Ca4Zn3Cu3Al2 (Pm)

Ca4Zn3Cu3Al2 was derived from Ca2Zn3Al (P63/mmc; itself a constructed crystal) by replacing 50% of the Zn by Cu in an ordered pattern.

How was it computed?
The geometry is from r2SCAN (our DFT code, 500 eV cutoff) under symmetry constraints. Values from the hybrid HSE06 (our DFT code) and PBEsol (our DFT code) follow a separate relaxation.

Computing times, on virtual CPUs of a shared AMD EPYC server
Method | k-points | One run
r2SCAN (our DFT code) | 6×6×4 | 2.6 min on 1 CPU
r2SCAN (VASP) | 6×6×4 | not given
PBEsol (our DFT code) | 6×6×4 | 2.3 min on 1 CPU
OFR2 (VASP) | 6×6×4 | not given
r2SCAN+D4 (our DFT code) | 6×6×4 | 1.8 min on 1 CPU
HSE06 (our DFT code) | 6×6×4 | 1.7 min on 8 CPUs
HSEsol (our DFT code) | 6×6×4 | 2 min on 6 CPUs
One run is the wall time to compute the 12-atom cell from scratch, at fixed geometry with those k-points, plus any analysis of its bands, orbitals and charges, which differs between methods.

HSE06 tends to make a metal's bands too wide and its moments too large, so a GGA is often nearer to measurement. The density of states is a broadened average over interpolated bands, and can be 20% or more from the value at the Fermi level itself.

Where are the atoms?
Monoclinic, Pm (No. 6), with a = 5.488 Å, b = 8.650 Å, c = 5.491 Å, β = 119.5°
Al 2c (0.002, 0.249, 0.003)
Ca 2c (0.336, 0.306, 0.666), 2c (0.664, 0.191, 0.333)
Zn 1b (0.832, 1/2, 0.170), 1a (0.169, 0, 0.828), 1b (0.836, 1/2, 0.666)
Cu 1a (0.679, 0, 0.843), 1b (0.326, 1/2, 0.163), 1a (0.157, 0, 0.324)

What is known of its stability?
At 0 K, PBEsol finds no imaginary vibration at the zone centre.

What does the calculation predict?
Formation energy (eV/atom): r2SCAN gives −0.259, HSE06 gives −0.232, PBEsol gives −0.246
Volume per atom (Å³): r2SCAN gives 18.91, HSE06 gives 19.76, PBEsol gives 18.45
Bulk modulus (GPa): r2SCAN gives 62, PBEsol gives 63
Density of states within 0.4 eV of E_F (states/eV per atom): r2SCAN gives 0.43, HSE06 gives 0.38, PBEsol gives 0.47
Shear modulus (GPa): r2SCAN gives 35, PBEsol gives 36
Debye temperature from elasticity (K): r2SCAN gives 351, PBEsol gives 354

It has no band gap in r2SCAN. It has none in HSE06 or HSEsol either.